Relaxed surfaces of YTe4CuZn2 (R3m)

Miller indices refer to the conventional cell with roughly a = 4.3 Å, c = 41.9 Å. A slab's termination, or an adsorbate's site, needn't be the most stable one. Unless it was free, the lattice is the bulk crystal's, which may come from another functional.

A (0 1 -1 14) slab (5 Cu, 20 Te, 5 Y and 10 Zn atoms), relaxed in r2SCAN+rVV10 with the first 12 atoms held:
40
Lattice="4.3099 0 0 0 22.2759 0 0 0 25.8632" pbc="T T F"
Cu 0 18.908 11.029
Te 2.155 17.479 11.233
Te 0 10.376 12.303
Zn 2.155 5.794 12.543
Te 0 4.308 12.675
Y 2.155 12.427 12.88
Zn 2.155 22.001 12.914
Te 0 20.504 13.032
Cu 2.155 15.989 13.356
Te 0 14.56 13.56
Te 2.155 7.458 14.63
Zn 0 2.875 14.87
Te 0 16.18 7.577
Te 0 9.974 7.844
Te 0 3.923 8.217
Y 2.155 18.149 8.349
Zn 2.155 11.186 8.531
Te 0 20.267 8.699
Zn 2.155 5.144 8.858
Cu 2.155 21.33 9.362
Te 2.155 13.299 9.976
Zn 0 8.74 10.148
Te 2.155 7.256 10.376
Zn 0 2.631 10.533
Y 0 15.391 10.462
Te 2.155 1.153 10.706
Te 2.155 1.397 14.977
Y 0 9.53 15.194
Te 2.155 17.63 15.312
Zn 0 19.158 15.33
Cu 0 13.149 15.779
Te 2.155 11.643 15.939
Zn 2.155 21.787 16.747
Te 0 4.335 17.149
Zn 2.155 15.75 17.076
Y 2.155 6.341 17.343
Cu 2.155 9.573 17.43
Te 0 20.632 17.526
Te 0 14.597 17.881
Te 0 8.541 18.295

A (11-20) slab (5 Cu, 20 Te, 5 Y and 10 Zn atoms), relaxed in r2SCAN+rVV10:
40
Lattice="7.465 0 0 2.4883 13.8858 0 0 0 23.9198" pbc="T T F"
Te 2.53 5.205 7.442
Te 4.858 12.207 7.378
Te 5.014 1.608 7.503
Te 7.48 8.698 7.482
Y 9.873 13.777 7.962
Cu 2.942 2.872 8.242
Zn 7.756 6.197 8.207
Zn 5.249 9.772 8.186
Cu 6.113 2.438 9.68
Zn 3.63 5.888 9.707
Y 6.157 13.824 9.688
Te 1.207 1.84 9.811
Te 6.122 5.017 9.808
Te 3.654 8.58 9.816
Zn 8.597 9.308 9.753
Te 8.612 12.016 9.887
Te 4.938 1.737 11.96
Cu 2.489 2.57 11.96
Te 2.438 5.122 11.96
Zn 7.367 5.862 11.96
Te 7.375 8.55 11.96
Zn 4.885 9.433 11.96
Te 4.952 12.104 11.96
Y 9.928 13.826 11.96
Te 8.612 12.016 14.033
Te 1.207 1.84 14.109
Te 6.122 5.017 14.111
Te 3.654 8.58 14.104
Cu 6.113 2.438 14.24
Zn 3.63 5.888 14.213
Zn 8.597 9.308 14.167
Y 6.157 13.824 14.231
Cu 2.942 2.872 15.678
Zn 7.756 6.197 15.713
Zn 5.249 9.772 15.734
Y 9.873 13.777 15.957
Te 5.014 1.608 16.417
Te 7.48 8.698 16.438
Te 2.53 5.205 16.478
Te 4.858 12.207 16.542

A (0 1 -1 11) slab (4 Cu, 16 Te, 4 Y and 8 Zn atoms), relaxed in r2SCAN+rVV10 with the first 12 atoms held:
32
Lattice="4.3099 0 0 2.155 19.4966 0 0 0 25.4482" pbc="T T F"
Cu 2.155 2.106 10.684
Te 4.31 0.712 11.057
Zn 4.31 11.384 11.093
Te 2.155 9.924 11.402
Zn 4.31 5.403 12.186
Te 2.155 3.93 12.481
Te 4.31 13.285 12.967
Y 2.155 15.39 13.295
Cu 2.155 18.983 13.342
Te 4.31 17.588 13.715
Zn 2.155 8.764 13.752
Te 4.31 7.304 14.06
Te 4.31 18.397 7.596
Y 4.31 0.912 8.115
Te 2.155 3.098 8.132
Te 4.31 12.304 8.626
Cu 4.31 4.059 8.907
Zn 2.155 13.598 9.142
Te 4.31 6.445 9.672
Zn 2.155 7.713 10.157
Te 2.155 15.889 10.282
Y 4.31 17.997 10.598
Zn 2.155 2.834 14.953
Te 4.31 1.332 15.102
Te 2.155 10.502 15.78
Y 4.31 12.573 15.804
Zn 4.31 5.617 16.029
Cu 4.31 16.256 16.013
Te 2.155 14.762 16.321
Te 2.155 4.58 16.939
Zn 2.155 19.064 17.02
Te 4.31 18.001 17.901

A (0001) slab (1 Cu, 4 Te, 1 Y and 2 Zn atoms), relaxed in r2SCAN+rVV10 with the first 3 atoms held:
8
Lattice="4.3099 0 0 -2.155 3.7325 0 0 0 26.6249" pbc="T T F"
Te 2.155 1.244 11.161
Zn 0 2.488 11.984
Te 0 2.488 14.653
Te 0 0 7.565
Zn 2.155 1.244 8.398
Y 0 0 16.324
Cu 0 2.488 17.974
Te 2.155 1.244 18.487
